Relaxed structures from a DFT study of gaseous WOCl4(OMe2); name: tetrachloro(dimethyl ether)oxotungsten

They can include metastable forms and fragments. An ion may have rearranged or come apart. Learned potentials proposed many of the starting structures.

The neutral form of WOCl4(OMe2) (2 C, 4 Cl, 6 H, 2 O and 1 W atoms, singlet), relaxed in ωB97X-D3(BJ):
15
pbc="F F F"
W 1.422 0.763 -1.044
O 2.636 1.505 -1.904
Cl 0.345 -0.278 -2.789
Cl -0.144 2.45 -1.137
Cl 2.485 -1.221 -0.577
Cl 1.985 1.51 1.061
C -1.723 -0.167 -0.13
O -0.337 -0.341 0.179
C -0.153 -0.86 1.499
H -2.158 0.617 0.511
H -2.251 -1.121 0.026
H -1.802 0.129 -1.181
H 0.912 -1.071 1.636
H -0.486 -0.121 2.246
H -0.731 -1.792 1.605

The cation of WOCl4(OMe2) (2 C, 4 Cl, 6 H, 2 O and 1 W atoms, charge +1, doublet), relaxed in ωB97X-D3(BJ):
15
pbc="F F F"
W 0.81 0.859 -1.472
O 1.624 1.313 -2.842
Cl 1.765 2.25 -0.034
Cl 2.297 -0.96 -0.923
Cl -1.171 1.733 -1.951
Cl 0.204 -1.33 -2.288
C -1.579 -0.582 0.383
O -0.268 0.031 0.401
C 0.386 -0.236 1.665
H -2.176 -0.164 1.206
H -1.474 -1.67 0.5
H -2.059 -0.351 -0.573
H 1.366 0.25 1.661
H -0.229 0.179 2.476
H 0.505 -1.322 1.791

The anion of WOCl4(OMe2) (2 C, 4 Cl, 6 H, 2 O and 1 W atoms, charge -1, doublet), relaxed in ωB97X-D3(BJ):
15
pbc="F F F"
W 1.465 0.782 -1.072
O 2.691 1.518 -1.936
Cl 0.31 -0.321 -2.834
Cl -0.187 2.494 -1.148
Cl 2.508 -1.291 -0.552
Cl 1.996 1.53 1.124
C -1.724 -0.172 -0.129
O -0.354 -0.358 0.189
C -0.164 -0.855 1.504
H -2.167 0.607 0.515
H -2.267 -1.125 0.005
H -1.781 0.144 -1.176
H 0.907 -1.039 1.637
H -0.507 -0.116 2.248
H -0.725 -1.8 1.626

The neutral form of WOCl3(OMe2) (2 C, 3 Cl, 6 H, 2 O and 1 W atoms, doublet), relaxed in ωB97X-D3(BJ):
14
pbc="F F F"
W -1.224 -1.232 0.446
O -0.172 -2.531 0.418
Cl -3.252 -2.271 0.651
Cl -1.443 -0.23 2.506
Cl -1.799 -0.384 -1.625
C 1.473 -0.179 -0.746
O 0.477 0.188 0.228
C 0.24 1.607 0.251
H 1.677 -1.247 -0.613
H 1.092 0.014 -1.761
H 2.382 0.41 -0.555
H -0.483 1.804 1.049
H -0.158 1.933 -0.722
H 1.189 2.117 0.473

The cation of WOCl3(OMe2) (2 C, 3 Cl, 6 H, 2 O and 1 W atoms, charge +1, singlet), relaxed in ωB97X-D3(BJ):
14
pbc="F F F"
W 1.237 -1.2 -0.507
O 1.367 -0.474 -1.992
Cl 2.903 -2.643 -0.588
Cl 2.17 0.045 1.104
Cl -0.367 -2.747 -0.459
C -0.444 1.459 -0.66
O -0.444 0.11 -0.103
C -1.14 0.049 1.171
H -1.474 1.836 -0.619
H -0.105 1.385 -1.698
H 0.231 2.095 -0.067
H -2.172 0.389 1.013
H -1.141 -0.995 1.506
H -0.62 0.69 1.899

The anion of WOCl3(OMe2) (2 C, 3 Cl, 6 H, 2 O and 1 W atoms, charge -1, singlet), relaxed in ωB97X-D3(BJ):
14
pbc="F F F"
W -0.595 0.738 1.458
O -1.512 -0.685 1.491
Cl -1.346 1.84 3.45
Cl 1.609 0.704 2.381
Cl -1.406 2.595 0.19
C 1.218 -1.076 -0.357
O 0.382 0.076 -0.464
C -0.493 -0.017 -1.588
H 1.892 -0.904 0.49
H 0.597 -1.968 -0.169
H 1.792 -1.202 -1.292
H -1.185 -0.866 -1.45
H 0.103 -0.157 -2.507
H -1.057 0.921 -1.633
